Relaxed structures: amorphous SiO2/HfO2 with an oxide layer of 50% Al and 50% Te

Each slab has the added oxide between SiO2 below and HfO2 above. Learned potentials melted, quenched and relaxed it. DFT then relaxed only its middle, for up to 12 steps.

A slab (Al4Hf24O110Si24Te4), relaxed in r2SCAN:
166
Lattice="10.5 0 0 0 10.5 0 0 0 29" pbc="T T F"
O 3.003 5.303 5.065
O 2.218 7.992 5.098
O 0.328 6.162 5.298
O 0.389 10.054 5.335
O 3.007 0.001 5.628
O 3.948 2.685 5.619
Si 1.937 6.441 5.603
O 8.006 0.011 5.756
O 5.602 4.932 5.845
O 9.13 8.247 5.824
Si 4.059 4.326 5.911
Si 1.809 9.397 5.861
O 8.254 5.712 6.063
Si 9.46 9.825 6.119
Si 9.542 6.713 6.176
Si 3.913 1.186 6.338
O 5.473 0.71 6.494
Si 6.841 5.403 6.843
Si 6.946 0.243 7
O 2.064 6.485 7.228
O 3.537 4.511 7.392
O 1.465 8.93 7.423
O 9.767 10.467 7.609
O 6.519 6.773 7.666
O 10.076 6.903 7.703
O 3.166 1.264 7.783
O 7.048 4.171 7.898
O 6.835 9.361 7.87
O 7.665 1.368 7.951
Si 1.074 7.456 8.064
Si 9.141 1.09 8.625
Si 6.793 7.977 8.725
O 10.055 2.446 8.861
Si 3.51 4.429 8.98
O 2.105 3.671 9.341
Si 3.078 0.861 9.352
O 4.931 3.773 9.4
Si 6.544 3.84 9.4
O 5.273 7.973 9.467
O 1.247 7.496 9.629
O 3.649 5.87 9.689
O 1.564 1.149 9.805
O 3.668 9.893 9.819
Si 0.91 2.643 9.858
O 7.771 7.579 9.941
O 8.772 0.503 10.089
O 7.037 2.503 10.088
O 7.188 5.013 10.319
O 4.145 1.589 10.398
Si 4.411 7.05 10.502
O 6.287 0.086 10.855
Si 7.521 1.187 10.895
Si 4.671 0.124 10.953
Si 7.212 6.45 11.011
Si 1.495 7.545 11.21
O 0.639 3.083 11.398
O 3.13 7.517 11.438
O 5.664 6.66 11.525
O 0.538 6.306 11.819
O 0.892 8.888 11.857
O 8.277 6.479 12.227
O 7.928 1.708 12.326
O 4.226 10.15 12.44
O 3.052 2.823 12.526
Te 4.881 3.487 12.658
Si 1.471 3.015 12.849
Si 9.782 6.385 12.858
Si 0.216 9.169 13.326
O 9.47 10.144 13.313
O 3.891 5.065 13.403
O 5.364 1.834 13.582
O 0.948 1.746 13.665
Al 8.408 0.947 13.782
O 6.304 4.118 13.798
O 1.301 4.329 13.778
O 10.105 7.678 13.755
O 9.424 5.257 14.041
Te 4.824 0.159 14.257
O 1.379 9.518 14.371
O 7.032 0.056 14.474
O 5.913 6.709 14.647
Al 1.609 0.674 14.844
Te 4.1 6.32 14.771
Hf 7.442 5.251 14.873
O 3.31 0.965 15.047
O 8.914 1.989 15.089
Al 0.327 4.784 15.1
Te 7.788 8.667 15.337
O 9.54 9.029 15.947
O 0.618 6.134 16.203
O 8.002 6.819 16.17
O 0.587 0.965 16.309
Si 9.92 2.135 16.301
O 4.261 5.192 16.252
O 0.092 3.621 16.383
O 7.533 4.383 16.547
Al 0.079 7.781 16.614
O 7.005 9.398 16.887
O 1.442 8.565 17.458
O 9.197 1.854 17.776
O 6.112 1.495 17.973
Hf 7.71 5.751 18.042
O 5.904 6.864 18.008
O 9.647 7.073 18.066
Hf 7.636 0.284 18.226
O 2.507 0.972 18.17
Hf 0.918 10.364 18.231
Hf 0.579 5.397 18.328
Hf 4.451 5.386 18.297
O 2.511 6.125 18.275
O 9.466 9.886 18.489
O 3.943 3.564 18.905
O 6.289 4.483 18.94
O 9.194 4.556 18.892
O 1.021 3.652 19.179
O 4.061 8.928 19.303
Hf 5.791 2.592 19.512
Hf 2.435 7.804 19.524
Hf 2.551 2.269 19.567
Hf 9.616 2.732 19.611
Hf 5.789 8.056 19.634
Hf 9.367 8.265 19.702
O 7.35 9.359 19.656
O 0.879 9.077 19.891
O 0.608 1.31 20.024
O 7.786 1.681 20
O 7.773 6.798 19.99
O 0.668 6.498 20.056
O 4.278 6.494 20.09
O 4.283 1.393 20.201
O 2.469 2.544 21.733
O 5.966 2.545 21.729
O 9.467 2.546 21.73
O 2.469 7.792 21.716
O 5.973 7.795 21.715
O 9.476 7.792 21.714
O 2.471 0.017 21.92
O 5.97 0.018 21.924
O 9.472 0.018 21.918
O 2.473 5.262 21.916
O 5.971 5.265 21.908
O 9.471 5.264 21.914
Hf 0.721 1.133 22.212
Hf 4.22 1.134 22.216
Hf 7.721 1.134 22.213
Hf 0.722 6.379 22.196
Hf 4.221 6.381 22.195
Hf 7.721 6.383 22.194
Hf 2.471 3.797 23.314
Hf 5.97 3.8 23.309
Hf 9.469 3.798 23.312
Hf 2.47 9.04 23.304
Hf 5.971 9.043 23.305
Hf 9.473 9.041 23.302
O 0.717 2.499 23.686
O 4.222 2.502 23.69
O 7.719 2.504 23.685
O 0.721 4.942 23.73
O 4.222 4.946 23.73
O 7.718 4.948 23.728
O 0.721 7.743 23.672
O 4.224 7.749 23.667
O 7.724 7.75 23.667
O 0.721 10.186 23.733
O 4.218 10.189 23.739
O 7.724 10.19 23.734

A slab (Al4Hf24O110Si24Te4), relaxed in r2SCAN:
166
Lattice="10.5 0 0 0 10.5 0 0 0 29" pbc="T T F"
O 7.656 1.917 5.241
O 2.867 2.865 5.205
O 5.545 3.432 5.172
O 0.218 3.483 5.167
O 0.972 0.906 5.303
O 0.403 8.743 5.361
O 8.999 10.304 5.36
O 10.279 6.094 5.478
O 8.203 4.44 5.576
Si 1.363 2.436 5.694
Si 7.058 3.302 5.789
Si 9.795 4.607 5.928
O 2.228 7.192 5.89
Si 0.024 10.211 5.882
Si 7.805 0.562 6.105
Si 4.264 2.882 6.051
Si 0.621 7.326 6.101
O 6.435 10.212 6.101
O 4.045 9.175 6.351
O 4.459 1.349 6.58
Si 3.308 7.849 6.899
Si 5.028 10.358 6.884
O 4.31 6.599 7.189
O 1.403 2.57 7.315
O 4.238 3.925 7.309
O 6.815 3.069 7.359
O 10.083 4.404 7.539
O 0.079 10.281 7.519
O 8.265 0.832 7.65
O 2.075 5.135 7.72
O 0.199 7.421 7.685
Si 3.682 5.298 7.942
Si 1.043 3.939 8.115
O 2.537 8.238 8.288
O 5.268 10.115 8.463
Si 9.358 0.05 8.572
Si 6.426 3.284 8.857
Si 1.13 7.768 8.955
O 6.222 4.847 9.189
O 8.884 9.129 9.191
O 5.141 2.442 9.352
O 3.766 5.715 9.522
O 7.664 2.775 9.746
O 1.276 3.592 9.699
O 7.375 7.012 9.678
O 9.834 1.01 9.762
O 1.001 6.458 9.973
Si 5.275 9.715 10.021
O 4.493 8.322 10.129
Si 7.958 8.396 10.315
O 1.085 8.763 10.301
Si 6.718 5.752 10.442
Si 4.129 6.839 10.645
O 6.772 9.482 10.585
O 4.656 0.426 10.93
Si 4.804 2.045 10.881
Si 1.827 3.189 11.195
Si 10.005 1.358 11.315
O 3.42 2.775 11.276
Si 7.607 3.156 11.315
Si 1.346 7.423 11.276
O 7.611 4.79 11.425
O 5.461 6.238 11.362
O 1.01 1.831 11.611
O 2.9 7.095 11.668
O 8.606 7.896 11.666
O 6.118 2.547 11.815
O 9 2.539 11.825
O 9.588 0.078 12.22
O 1.561 4.307 12.312
O 0.522 7.386 12.632
Al 9.289 7.144 13.057
Al 1.06 4.913 13.846
Si 9.238 10.398 13.776
O 9.882 5.508 13.9
O 8.046 2.883 14.132
O 7.613 0.083 14.204
O 7.875 6.834 14.196
O 9.345 8.824 14.172
O 2.11 6.169 14.574
O 10.127 0.894 14.669
Te 6.743 1.881 14.951
O 0.993 3.642 15.174
Te 1.302 7.737 15.162
Hf 7.492 8.534 15.254
Hf 9.76 2.704 15.413
Al 8.918 5.95 15.447
O 5.472 8.897 15.438
O 3.398 4.194 15.916
Te 4.976 5.103 15.953
O 10.375 6.935 16.039
O 6.073 3.625 16.102
O 8.801 4.36 16.23
O 7.928 1.721 16.432
O 7.779 6.966 16.619
Te 4.456 9.948 16.606
O 2.505 7.887 16.665
O 8.112 9.48 16.861
Hf 1.934 3.503 17.216
O 5.821 0.514 17.291
O 0.042 2.615 17.395
O 3.285 2.077 17.625
Al 7.651 0.427 17.845
O 4.66 5.667 17.818
O 1.808 5.347 18.143
O 4.468 8.698 18.053
Hf 8.553 3.785 18.176
O 10.216 8.801 18.18
Hf 8.462 7.816 18.349
O 9.356 5.71 18.377
Hf 3.047 6.969 18.354
O 8.546 1.746 18.758
O 6.863 4.22 18.916
O 7.31 9.655 19.146
O 1.685 3.076 19.382
O 1.653 0.467 19.459
O 6.763 7.129 19.463
Hf 10.491 1.834 19.587
Hf 3.345 1.895 19.563
Hf 5.585 5.376 19.731
Hf 0.303 5.69 19.685
O 1.67 7.381 19.698
Hf 5.628 8.916 19.782
Hf 0.639 9.207 19.788
O 9.715 3.779 20.039
O 4.376 0.135 20.148
O 4.291 7.123 20.104
O 4.292 3.71 20.155
O 9.636 7.313 20.233
O 9.731 0.091 20.287
O 0.323 1.94 21.832
O 5.572 1.939 21.83
O 0.325 5.441 21.833
O 5.575 5.441 21.832
O 0.324 8.939 21.831
O 5.575 8.939 21.833
O 3.046 1.938 22.026
O 8.296 1.937 22.026
O 3.045 5.436 22.027
O 8.297 5.436 22.027
O 3.046 8.935 22.027
O 8.296 8.937 22.027
Hf 4.159 0.187 22.315
Hf 9.41 0.187 22.314
Hf 4.16 3.686 22.315
Hf 9.411 3.686 22.316
Hf 4.161 7.186 22.317
Hf 9.41 7.188 22.316
Hf 1.574 1.935 23.416
Hf 6.823 1.935 23.416
Hf 1.574 5.435 23.418
Hf 6.825 5.435 23.417
Hf 1.575 8.934 23.417
Hf 6.824 8.935 23.416
O 0.278 0.189 23.789
O 2.72 0.185 23.838
O 5.527 0.19 23.788
O 7.97 0.185 23.838
O 0.278 3.689 23.79
O 2.72 3.685 23.841
O 5.529 3.689 23.787
O 7.97 3.685 23.84
O 0.278 7.19 23.792
O 2.719 7.183 23.84
O 5.527 7.189 23.791
O 7.969 7.184 23.839

A slab (Al4Hf24O110Si24Te4), relaxed in r2SCAN:
166
Lattice="10.5 0 0 0 10.5 0 0 0 29" pbc="T T F"
O 1.528 5.65 5.108
O 10.086 7.745 5.207
O 4.692 8.739 5.249
O 2.357 2.89 5.309
O 7.409 8.107 5.296
O 2.846 0.21 5.357
O 0.362 1.265 5.383
O 3.949 4.829 5.733
O 2.122 8.178 5.728
Si 0.961 7.053 5.789
O 8.904 10.155 5.777
Si 1.901 1.433 5.871
Si 2.369 4.428 5.863
Si 8.849 8.543 5.928
O 8.444 2.309 6.009
O 6.804 4.389 6.021
Si 3.306 9.261 5.955
Si 5.981 8.136 6.059
Si 9.491 1.085 6.229
Si 5.364 5.053 6.503
O 5.612 6.641 6.542
Si 8.04 3.655 6.832
O 9.398 4.539 7.084
O 1.598 4.3 7.318
O 0.579 6.617 7.307
O 6.166 9.104 7.367
O 1.927 1.31 7.504
O 8.875 8.168 7.503
O 3.611 9.394 7.555
O 9.86 1.13 7.816
Si 0.256 5.11 7.822
O 5.057 4.369 7.934
O 7.438 3.297 8.309
Si 4.966 9.235 8.446
Si 0.757 1.27 8.62
Si 6.029 3.658 9.046
Si 8.65 8.325 9.066
O 5.003 7.794 9.246
O 0.327 5.139 9.429
O 5.346 2.302 9.521
O 0.412 2.58 9.533
O 8.414 6.787 9.633
O 7.424 9.246 9.554
O 4.856 10.383 9.559
O 1.223 0.161 9.71
O 9.951 8.958 9.719
Si 10.486 3.848 10.384
O 6.263 4.497 10.4
Si 5.288 1.085 10.561
O 8.924 4.283 10.758
Si 4.74 7.708 10.844
Si 0.357 9.773 10.775
O 3.244 8.214 11.032
Si 7.069 9.526 11.122
O 6.721 0.614 11.214
Te 9.048 6.145 11.304
O 4.859 6.257 11.564
O 5.767 8.7 11.588
O 0.898 8.593 11.713
O 10.244 0.405 11.804
O 4.311 1.454 11.771
O 0.647 3.942 11.821
Si 6.053 5.208 11.83
O 8.29 8.902 11.95
O 1.99 6.154 12.021
O 7.397 6.128 12.127
Si 2.21 7.755 12.181
O 3.022 3.612 12.463
Si 1.819 4.682 12.703
Si 3.526 2.153 13.026
O 5.972 4.273 13.129
O 2.474 1.035 13.543
O 2.674 8.216 13.624
Te 10.286 0.805 13.698
Al 8.363 8.762 13.677
O 9.417 7.38 13.89
O 8.659 10.465 14.125
O 1.33 4.891 14.175
O 4.457 2.584 14.281
O 6.858 8.42 14.478
O 0.644 9.874 14.476
Si 5.275 3.955 14.61
Hf 2.728 9.855 14.835
O 4.728 10.056 14.882
O 4.532 5.326 15.031
Te 10.457 7.136 15.451
Te 6.266 9.579 15.796
O 6.165 3.484 15.9
Al 1.105 4.523 15.902
O 9.967 5.394 15.871
O 1.607 2.899 16.027
O 2.878 8.284 16.249
Hf 3.865 6.458 16.549
O 2.167 5.694 16.647
O 9.2 8.054 16.564
O 2.337 0.212 16.663
O 5.682 8.172 16.951
Al 1.685 1.749 17.255
Hf 6.116 3.494 17.87
O 4.688 5.007 17.919
O 0.071 1.882 18.02
O 7.699 2.085 18.147
Hf 2.383 9.004 18.064
O 0.304 4.576 18.206
O 7.684 4.702 18.221
O 0.508 9.945 18.256
O 7.511 9.586 18.42
O 4.297 9.836 18.409
Hf 9.485 8.673 18.468
O 3.522 7.319 18.598
O 0.859 7.555 18.575
Hf 9.303 3.323 18.666
Al 5.813 8.842 18.745
O 2.402 1.703 18.952
O 5.401 2.051 19.157
Hf 0.541 5.873 19.612
O 9.113 7.124 19.628
O 6.003 7.264 19.573
Hf 7.606 0.732 19.694
Hf 0.527 0.809 19.742
Hf 4.206 5.864 19.713
Hf 4.031 0.771 19.767
Hf 7.514 5.94 19.818
O 9.302 1.986 20.184
O 2.371 5.092 20.193
O 2.283 9.995 20.233
O 9.327 9.99 20.186
O 5.874 4.691 20.264
O 9.309 4.692 20.284
O 5.879 10.067 20.272
O 0.583 0.701 21.885
O 4.084 0.699 21.887
O 7.586 0.702 21.887
O 0.586 5.949 21.885
O 4.085 5.949 21.882
O 7.584 5.951 21.884
O 0.589 3.423 22.081
O 4.087 3.423 22.082
O 7.586 3.424 22.08
O 0.591 8.674 22.083
O 4.087 8.673 22.083
O 7.587 8.675 22.081
Hf 2.337 4.537 22.369
Hf 5.837 4.538 22.368
Hf 9.337 4.538 22.367
Hf 2.339 9.788 22.372
Hf 5.837 9.788 22.372
Hf 9.339 9.788 22.37
Hf 0.587 1.951 23.47
Hf 4.087 1.952 23.471
Hf 7.587 1.952 23.47
Hf 0.588 7.201 23.469
Hf 4.087 7.2 23.469
Hf 7.586 7.202 23.469
O 2.335 0.66 23.842
O 5.837 0.659 23.842
O 9.337 0.656 23.842
O 2.339 5.909 23.839
O 5.835 5.908 23.839
O 9.336 5.906 23.839
O 2.337 3.101 23.899
O 5.838 3.1 23.896
O 9.337 3.097 23.892
O 2.338 8.35 23.901
O 5.837 8.349 23.897
O 9.338 8.346 23.893

A slab (Al4Hf24O110Si24Te4), relaxed in r2SCAN:
166
Lattice="10.5 0 0 0 10.5 0 0 0 29" pbc="T T F"
O 2.196 9.582 5.143
O 3.457 1.497 5.282
O 4.907 9.695 5.301
O 2.229 6.995 5.428
O 3.56 4.339 5.525
O 10.252 8.343 5.658
Si 3.481 10.419 5.713
Si 1.383 8.343 5.862
O 7.583 8.795 5.913
Si 3.714 2.834 6.212
Si 2.72 5.62 6.192
O 10.402 2.577 6.423
Si 6.082 9.27 6.378
O 9.355 0.16 6.498
O 1.267 4.969 6.512
Si 9.071 9.065 6.569
O 5.261 2.635 6.732
O 6.335 0.138 7.193
Si 0.986 3.529 7.186
O 5.471 8.047 7.242
Si 9.438 1.567 7.279
O 2.467 2.821 7.309
O 7.912 2.169 7.431
O 3.667 6.087 7.438
O 3.37 10.364 7.353
Si 6.341 1.71 7.548
O 1.453 8.596 7.468
O 9.073 8.654 8.158
Si 4.519 7.212 8.25
Si 2.511 9.425 8.371
O 0.241 3.894 8.56
O 10.253 1.353 8.673
O 9.43 6.233 8.898
O 3.45 8.221 8.961
O 5.886 1.754 9.087
O 5.445 6.442 9.325
Si 9.091 7.716 9.416
O 1.638 10.201 9.481
Si 10.244 5.007 9.636
Si 0.401 0.645 9.983
O 7.626 7.782 10.093
O 10.28 8.127 10.432
Si 5.776 1.052 10.513
O 5.259 9.999 10.521
O 0.875 5.783 10.603
Si 6.438 6.784 10.555
O 9.247 4.298 10.694
O 9.625 0.021 10.831
O 1.126 1.657 11.035
O 7.212 1.045 11.221
O 4.638 1.884 11.272
O 7.046 5.501 11.29
Si 0.251 7.033 11.519
O 5.559 7.598 11.645
Si 4.847 9.041 11.752
Si 8.626 0.756 11.91
Si 8.499 5.08 11.935
O 3.265 8.92 11.934
O 9.405 2.127 12.244
O 9.401 6.445 12.197
O 3.569 3.956 12.394
Si 0.498 2.056 12.492
Si 4.205 2.479 12.683
O 1.165 7.694 12.667
O 1.011 3.51 12.882
O 5.41 9.585 13.213
O 8.323 4.381 13.327
Te 2.166 4.907 13.295
Si 2.557 8.318 13.285
O 8.419 0.155 13.414
O 3.265 1.456 13.486
O 5.571 2.645 13.542
O 0.806 0.943 13.645
O 3.429 7.104 13.907
Te 6.658 8.634 14.285
O 2.372 9.537 14.339
Si 2.209 0.67 14.473
Al 8.817 1.311 14.756
O 9.852 2.718 14.796
O 2.919 4.497 14.974
O 0.314 5.225 15.04
Te 9.085 4.342 15.313
O 7.443 2.4 15.356
Te 5.624 2.791 15.436
O 5.674 4.644 15.376
O 5.691 7.546 15.491
O 6.599 10.039 15.472
Hf 4.206 6.103 15.643
O 2.369 1.233 15.956
O 9.126 0.492 16.274
O 2.408 6.646 16.41
Al 1.291 5.24 16.523
Al 7.689 10.202 16.803
O 9.681 3.809 17.158
O 1.761 3.946 17.609
O 4.557 5.94 17.621
O 7.703 8.778 17.843
Hf 2.579 1.997 17.895
O 0.44 6.157 17.863
O 4.426 0.87 17.996
O 7.213 0.866 17.988
O 7.66 6.234 18.034
Hf 9.103 2.087 18.105
O 4.349 3.242 18.055
O 4.088 8.473 18.102
O 0.535 8.733 18.131
O 0.567 1.429 18.201
O 7.254 3.228 18.203
Hf 2.243 7.533 18.321
Hf 5.899 7.281 18.355
Hf 9.356 7.32 18.523
Al 5.755 2.068 18.736
Hf 0.68 4.591 19.415
O 2.446 0.664 19.52
Hf 4.103 4.648 19.473
Hf 7.588 4.702 19.525
O 2.408 5.948 19.526
Hf 4.145 10.028 19.503
Hf 0.615 10.246 19.518
O 9.22 0.618 19.628
Hf 7.498 10.062 19.662
O 9.432 3.328 19.834
O 9.422 5.842 19.836
O 5.823 5.893 19.779
O 5.934 8.601 19.926
O 5.845 0.696 20.027
O 2.345 3.391 19.987
O 9.216 8.603 20.031
O 2.322 8.722 20.004
O 5.771 3.375 20.092
O 0.594 9.785 21.644
O 4.091 9.784 21.644
O 7.593 9.785 21.646
O 0.594 4.537 21.662
O 4.093 4.536 21.663
O 7.596 4.538 21.663
O 0.594 7.259 21.845
O 4.096 7.259 21.847
O 7.595 7.259 21.846
O 0.596 2.014 21.853
O 4.098 2.011 21.852
O 7.597 2.013 21.854
Hf 2.347 3.128 22.149
Hf 5.846 3.128 22.149
Hf 9.346 3.129 22.148
Hf 2.345 8.376 22.129
Hf 5.846 8.376 22.128
Hf 9.346 8.375 22.129
Hf 0.596 0.539 23.232
Hf 4.096 0.537 23.232
Hf 7.597 0.539 23.233
Hf 0.595 5.795 23.242
Hf 4.095 5.796 23.243
Hf 7.595 5.795 23.243
O 2.343 4.503 23.617
O 5.845 4.504 23.617
O 9.344 4.503 23.618
O 9.348 9.748 23.597
O 2.346 9.751 23.597
O 5.844 9.75 23.596
O 2.347 1.689 23.668
O 5.848 1.688 23.671
O 9.346 1.688 23.671
O 2.344 6.945 23.662
O 5.845 6.946 23.664
O 9.345 6.945 23.664

A slab (Al4Hf24O110Si24Te4), relaxed in r2SCAN:
166
Lattice="10.5 0 0 0 10.5 0 0 0 29" pbc="T T F"
O 2.8 1.732 5.035
O 3.78 4.45 5.128
O 2.109 9.531 5.268
O 5.702 6.305 5.383
O 2.849 6.98 5.46
Si 3.501 2.99 5.817
Si 4.111 5.93 5.779
O 8.087 7.658 5.853
Si 2.239 0.499 5.966
Si 1.842 8.138 6.109
O 0.204 7.961 6.166
O 4.866 2.257 6.307
O 8.111 5.045 6.256
Si 7.133 6.383 6.255
O 0.777 1.049 6.393
O 9.102 10.183 6.371
Si 9.228 8.556 6.623
O 8.94 2.442 6.68
Si 9.775 1.052 6.98
O 2.535 3.349 7.082
O 3.264 0.193 7.247
Si 8.142 3.76 7.281
O 4.159 5.885 7.403
O 6.579 3.515 7.559
O 2.259 8.384 7.678
Si 5.511 2.351 7.782
O 6.653 6.576 7.798
O 4.837 8.443 7.811
Si 3.508 9.333 8.141
Si 5.133 6.892 8.246
O 8.918 8.432 8.213
O 6.283 1.079 8.427
O 9.939 0.973 8.6
Si 2.794 3.078 8.651
O 8.663 4.085 8.792
O 4.367 2.756 8.851
O 1.915 1.844 9.162
O 2.405 4.45 9.483
Si 0.466 1.427 9.729
Si 8.365 8.116 9.685
O 3.292 9.533 9.709
O 4.925 6.721 9.796
O 7.11 9.18 9.753
Si 6.662 0.265 9.868
O 7.986 6.553 9.896
Si 8.088 4.945 10.093
O 10.323 2.691 10.433
O 0.982 6.613 10.472
O 6.684 4.304 10.578
O 5.265 0.283 10.717
O 0.676 0.266 10.796
Si 2 5.37 10.761
O 9.5 8.36 10.832
O 7.699 0.93 10.901
Si 4.058 9.813 11.108
O 9.171 4.786 11.304
Si 4.623 6.832 11.37
Si 10.316 3.721 11.63
O 3.25 5.99 11.567
Si 0.228 7.587 11.57
O 1.272 4.385 11.829
O 4.493 8.397 11.781
O 3.027 0.09 12.099
Si 1.428 10.296 12.128
O 5.738 6.087 12.247
O 1.25 8.708 12.166
Te 5.711 4.087 12.311
Al 7.333 1.168 12.593
O 7.076 2.867 12.764
O 10.357 6.767 12.9
O 10.028 2.971 13.015
O 6.108 0.12 13.368
O 0.788 0.617 13.383
O 8.619 0.905 13.864
Si 10.117 1.617 13.855
O 7.76 6.241 14.019
O 5.79 4.438 14.258
Hf 9.621 5.984 14.52
Si 6.954 5.266 15.05
Te 5.743 9.894 15.043
O 7.178 8.751 15.223
O 0.461 4.552 15.313
O 10.136 2.016 15.409
O 8.366 4.39 15.448
Al 8.448 1.008 15.796
Te 2.317 4.484 15.85
O 6.602 0.801 16.041
O 9.599 7.144 16.097
O 2.647 6.254 16.165
O 6.32 6.005 16.298
Al 9.566 3.464 16.412
Al 8.509 8.526 16.382
O 9.287 10.098 16.387
O 8.523 2.159 17.199
O 2.155 4.223 17.694
O 10.182 4.363 17.788
O 7.932 7.756 17.889
O 4.762 10.041 17.951
O 0.879 1.985 18.081
O 4.443 7.467 18.052
O 4.4 2.129 18.166
O 4.559 4.936 18.176
O 0.821 9.868 18.244
Hf 6.122 0.913 18.337
O 7.823 5.095 18.295
Hf 6.117 6.243 18.303
Hf 9.518 6.283 18.314
Hf 9.788 0.714 18.41
Te 2.665 1.036 18.418
Hf 2.863 6.267 18.389
O 0.929 6.93 18.354
O 7.863 10.39 18.394
Hf 0.819 3.624 19.448
O 6.391 2.515 19.567
Hf 4.466 3.623 19.647
Hf 4.49 8.851 19.597
O 9.574 2.409 19.739
Hf 8.005 3.71 19.732
Hf 0.869 8.584 19.72
Hf 7.869 8.891 19.731
O 2.589 2.43 19.807
O 6.22 7.712 19.838
O 9.524 7.653 19.861
O 2.746 7.76 19.878
O 2.835 10.338 20
O 2.651 4.979 20.051
O 9.754 5.028 20.12
O 6.079 10.305 20.135
O 6.129 4.986 20.155
O 9.681 10.176 20.167
O 0.924 3.863 21.777
O 4.425 3.862 21.774
O 7.924 3.861 21.776
O 0.923 9.113 21.774
O 4.425 9.11 21.775
O 7.924 9.111 21.775
O 0.924 1.139 21.971
O 4.425 1.138 21.97
O 7.925 1.139 21.972
O 0.926 6.39 21.968
O 4.425 6.389 21.972
O 7.926 6.388 21.972
Hf 2.674 0.026 22.257
Hf 6.175 0.025 22.259
Hf 9.673 0.027 22.259
Hf 2.674 5.276 22.26
Hf 6.175 5.276 22.26
Hf 9.675 5.276 22.259
Hf 0.925 2.612 23.36
Hf 4.425 2.612 23.358
Hf 7.925 2.613 23.36
Hf 0.925 7.861 23.358
Hf 4.425 7.862 23.359
Hf 7.926 7.861 23.359
O 2.678 3.906 23.732
O 6.171 3.907 23.733
O 9.671 3.908 23.734
O 2.673 9.156 23.73
O 6.174 9.156 23.732
O 9.673 9.156 23.732
O 2.674 1.465 23.782
O 6.175 1.466 23.784
O 9.675 1.467 23.784
O 2.674 6.716 23.784
O 6.176 6.716 23.784
O 9.677 6.715 23.784
